Relaxed structures: Fm-3m MgS(100) on Pnma YScO3(100)

6 cells of MgS(100) on 2 of YScO3(100), with [001] along [001]; the film is strained by +4.6% and +1.5% in the plane and −1.5% along its normal. The learned potential PET-MAD placed the film on the substrate, for up to three pairs of terminations. DFT then relaxed up to 6 Å on each side of the interface, with the rest of the substrate held and the rest of the film rigid, and the same atoms of each slab alone.

The interface (42 Mg, 84 O, 42 S, 28 Sc and 28 Y atoms), relaxed in r2SCAN+rVV10:
224
Lattice="5.4169 0 0 0 15.7767 0 0 0 50.4" pbc="T T F"
O 3.432 0.138 7.149
O 3.432 3.809 7.148
O 3.432 8.026 7.149
O 3.432 11.697 7.148
O 0.574 1.974 7.596
O 0.574 9.863 7.596
Y 2.796 5.918 7.822
Y 2.796 13.806 7.822
Sc 5.248 0.116 8.006
Sc 5.247 3.831 8.005
Sc 5.248 8.004 8.006
Sc 5.247 11.719 8.005
Y 2.654 1.975 8.16
O 4.911 5.918 8.159
Y 2.654 9.864 8.16
O 4.911 13.807 8.159
O 1.573 4.487 9.105
O 1.574 7.346 9.104
O 1.573 12.375 9.105
O 1.574 15.235 9.104
O 4.4 0.506 9.754
O 4.399 3.435 9.752
O 4.4 8.395 9.754
O 4.399 11.324 9.752
O 1.989 1.973 10.427
Y 0.148 5.917 10.42
O 1.989 9.861 10.427
Y 0.148 13.806 10.42
Sc 2.673 0.02 10.789
Sc 2.672 3.925 10.79
Sc 2.673 7.908 10.789
Sc 2.672 11.813 10.79
O 3.386 5.917 11.037
O 3.386 13.805 11.037
Y 5.303 1.973 11.18
Y 5.303 9.861 11.18
O 1.044 4.484 11.935
O 1.046 7.349 11.935
O 1.044 12.373 11.935
O 1.046 15.237 11.935
O 3.734 0.532 12.546
O 3.734 3.413 12.546
O 3.734 8.42 12.546
O 3.734 11.301 12.546
O 0.702 1.972 13.322
Y 2.606 5.916 13.284
O 0.702 9.86 13.322
Y 2.606 13.805 13.284
Sc 0 0 13.648
Sc 0 3.944 13.648
Sc 0 7.888 13.648
Sc 0 11.832 13.648
Y 2.811 1.972 14.011
O 4.715 5.916 13.974
Y 2.811 9.86 14.011
O 4.715 13.805 13.974
O 1.683 4.476 14.749
O 1.683 7.357 14.749
O 1.683 12.364 14.749
O 1.683 15.245 14.749
O 4.392 0.532 15.403
O 4.392 3.413 15.403
O 4.392 8.42 15.403
O 4.392 11.301 15.403
Y 0.102 5.916 16.141
Y 0.102 13.805 16.141
O 2.006 1.972 16.179
O 2.006 9.86 16.179
Sc 2.708 0 16.505
Sc 2.708 3.944 16.505
Sc 2.708 7.888 16.505
Sc 2.708 11.832 16.505
O 3.41 5.916 16.831
O 3.41 13.805 16.831
Y 5.314 1.972 16.869
Y 5.314 9.86 16.869
O 1.025 4.476 17.607
O 1.025 7.357 17.607
O 1.025 12.364 17.607
O 1.025 15.245 17.607
O 3.734 0.532 18.261
O 3.734 3.413 18.261
O 3.734 8.42 18.261
O 3.734 11.301 18.261
O 0.702 1.972 19.037
Y 2.606 5.916 18.999
O 0.702 9.86 19.037
Y 2.606 13.805 18.999
Sc 0 0 19.362
Sc 0 3.944 19.362
Sc 0 7.888 19.362
Sc 0 11.832 19.362
Y 2.811 1.972 19.726
O 4.715 5.916 19.689
Y 2.811 9.86 19.726
O 4.715 13.805 19.689
O 1.683 4.476 20.464
O 1.683 7.357 20.464
O 1.683 12.364 20.464
O 1.683 15.245 20.464
O 4.404 0.539 21.083
O 4.403 3.405 21.083
O 4.334 8.439 21.082
O 4.334 11.28 21.081
Y 0.1 5.861 21.863
O 1.993 9.86 21.875
Y 0.101 13.859 21.863
O 2.082 1.971 22.023
Sc 2.786 3.958 22.241
Sc 2.676 7.9 22.193
Sc 2.677 11.82 22.193
Sc 2.787 15.762 22.24
O 3.37 5.941 22.496
Y 5.326 9.86 22.486
O 3.371 13.778 22.495
Y 5.316 1.973 22.561
O 0.864 7.47 23.171
O 0.864 12.25 23.17
O 1.144 4.432 23.38
O 1.146 15.286 23.382
O 4.051 0.61 23.85
O 4.05 3.333 23.851
O 3.463 8.378 24.076
O 3.463 11.341 24.076
Y 2.618 6.069 24.702
O 0.354 9.86 24.686
Y 2.619 13.651 24.702
Sc 5.264 7.792 24.915
Sc 5.265 11.928 24.914
O 4.76 5.869 25.05
O 4.761 13.85 25.051
Y 2.824 1.971 25.204
Sc 0.18 4.083 25.158
Sc 0.18 15.637 25.158
O 0.549 1.971 25.537
Y 2.325 9.86 25.453
O 2.375 4.229 25.842
O 2.378 15.491 25.842
O 1.495 7.584 25.953
O 1.495 12.137 25.953
Mg 3.023 4.481 27.74
S 3.8 7.484 27.71
S 3.799 12.243 27.714
Mg 3.026 15.237 27.74
Mg 0.523 1.971 27.789
Mg 0.96 7.306 27.848
Mg 0.961 12.417 27.848
S 3.283 1.972 27.895
S 0.349 4.566 27.886
S 0.35 15.154 27.886
S 1.058 9.862 28.048
Mg 3.978 9.863 28.297
S 0.657 1.973 30.433
Mg 0.622 4.583 30.418
S 3.319 4.623 30.384
S 0.827 7.208 30.431
Mg 3.559 7.206 30.387
S 0.827 12.514 30.431
Mg 3.559 12.517 30.388
Mg 0.622 15.139 30.418
S 3.319 15.1 30.384
Mg 3.379 1.973 30.458
Mg 0.941 9.862 30.524
S 3.56 9.861 30.602
Mg 0.736 1.973 33.006
S 3.445 1.973 33.006
S 0.736 4.602 33.006
Mg 3.445 4.602 33.006
Mg 0.736 7.232 33.006
S 3.445 7.232 33.006
S 0.736 9.861 33.006
Mg 3.445 9.861 33.006
Mg 0.736 12.491 33.006
S 3.445 12.491 33.006
S 0.736 15.12 33.006
Mg 3.445 15.12 33.006
S 0.736 1.973 35.558
Mg 3.445 1.973 35.558
Mg 0.736 4.602 35.558
S 3.445 4.602 35.558
S 0.736 7.232 35.558
Mg 3.445 7.232 35.558
Mg 0.736 9.861 35.558
S 3.445 9.861 35.558
S 0.736 12.491 35.558
Mg 3.445 12.491 35.558
Mg 0.736 15.12 35.558
S 3.445 15.12 35.558
Mg 0.736 1.973 38.11
S 3.445 1.973 38.11
S 0.736 4.602 38.11
Mg 3.445 4.602 38.11
Mg 0.736 7.232 38.11
S 3.445 7.232 38.11
S 0.736 9.861 38.11
Mg 3.445 9.861 38.11
Mg 0.736 12.491 38.11
S 3.445 12.491 38.11
S 0.736 15.12 38.11
Mg 3.445 15.12 38.11
S 0.735 1.97 40.634
S 3.444 4.599 40.634
S 0.735 7.229 40.634
S 3.444 9.858 40.634
S 0.735 12.488 40.634
S 3.444 15.117 40.634
Mg 3.452 1.973 40.705
Mg 0.743 4.602 40.705
Mg 3.452 7.232 40.705
Mg 0.743 9.861 40.705
Mg 3.452 12.491 40.705
Mg 0.743 15.12 40.705
Mg 0.739 1.974 43.106
Mg 3.447 4.603 43.106
Mg 0.739 7.233 43.106
Mg 3.447 9.862 43.106
Mg 0.739 12.491 43.106
Mg 3.447 15.121 43.106
S 3.446 1.971 43.281
S 0.737 4.6 43.281
S 3.446 7.229 43.281
S 0.737 9.859 43.281
S 3.446 12.488 43.281
S 0.737 15.118 43.281

The strained slab of Fm-3m MgS(100) alone (42 Mg and 42 S atoms), relaxed in r2SCAN+rVV10:
84
Lattice="5.4169 0 0 0 15.7767 0 0 0 28.8" pbc="T T F"
S 3.442 1.973 6.677
S 0.734 4.602 6.677
S 3.442 7.232 6.677
S 0.734 9.861 6.677
S 3.442 12.491 6.677
S 0.734 15.12 6.677
Mg 0.733 1.975 6.851
Mg 3.441 4.604 6.851
Mg 0.733 7.234 6.851
Mg 3.441 9.863 6.851
Mg 0.733 12.493 6.851
Mg 3.441 15.122 6.851
S 0.733 1.973 9.323
Mg 3.442 1.974 9.253
Mg 0.734 4.603 9.253
S 3.442 4.602 9.323
S 0.733 7.232 9.323
Mg 3.442 7.233 9.253
Mg 0.734 9.862 9.253
S 3.442 9.861 9.323
S 0.733 12.49 9.323
Mg 3.442 12.492 9.253
Mg 0.734 15.121 9.253
S 3.442 15.12 9.323
Mg 0.733 1.975 11.848
S 3.442 1.975 11.848
S 0.733 4.604 11.848
Mg 3.442 4.604 11.848
Mg 0.733 7.234 11.848
S 3.442 7.234 11.848
S 0.733 9.863 11.848
Mg 3.442 9.863 11.848
Mg 0.733 12.493 11.848
S 3.442 12.493 11.848
S 0.733 15.122 11.848
Mg 3.442 15.122 11.848
S 0.733 1.975 14.4
Mg 3.442 1.975 14.4
Mg 0.733 4.604 14.4
S 3.442 4.604 14.4
S 0.733 7.234 14.4
Mg 3.442 7.234 14.4
Mg 0.733 9.863 14.4
S 3.442 9.863 14.4
S 0.733 12.493 14.4
Mg 3.442 12.493 14.4
Mg 0.733 15.122 14.4
S 3.442 15.122 14.4
Mg 0.733 1.975 16.952
S 3.442 1.975 16.952
S 0.733 4.604 16.952
Mg 3.442 4.604 16.952
Mg 0.733 7.234 16.952
S 3.442 7.234 16.952
S 0.733 9.863 16.952
Mg 3.442 9.863 16.952
Mg 0.733 12.493 16.952
S 3.442 12.493 16.952
S 0.733 15.122 16.952
Mg 3.442 15.122 16.952
S 0.732 1.972 19.477
Mg 3.448 1.975 19.547
Mg 0.74 4.605 19.547
S 3.441 4.602 19.477
S 0.732 7.231 19.477
Mg 3.448 7.234 19.547
Mg 0.74 9.864 19.547
S 3.441 9.861 19.477
S 0.732 12.49 19.477
Mg 3.448 12.493 19.547
Mg 0.74 15.122 19.547
S 3.441 15.12 19.477
Mg 0.735 1.976 21.949
Mg 3.444 4.605 21.949
Mg 0.735 7.235 21.949
Mg 3.444 9.864 21.949
Mg 0.735 12.494 21.949
Mg 3.444 15.123 21.949
S 3.443 1.973 22.123
S 0.734 4.602 22.123
S 3.443 7.232 22.123
S 0.734 9.861 22.123
S 3.443 12.491 22.123
S 0.734 15.12 22.123
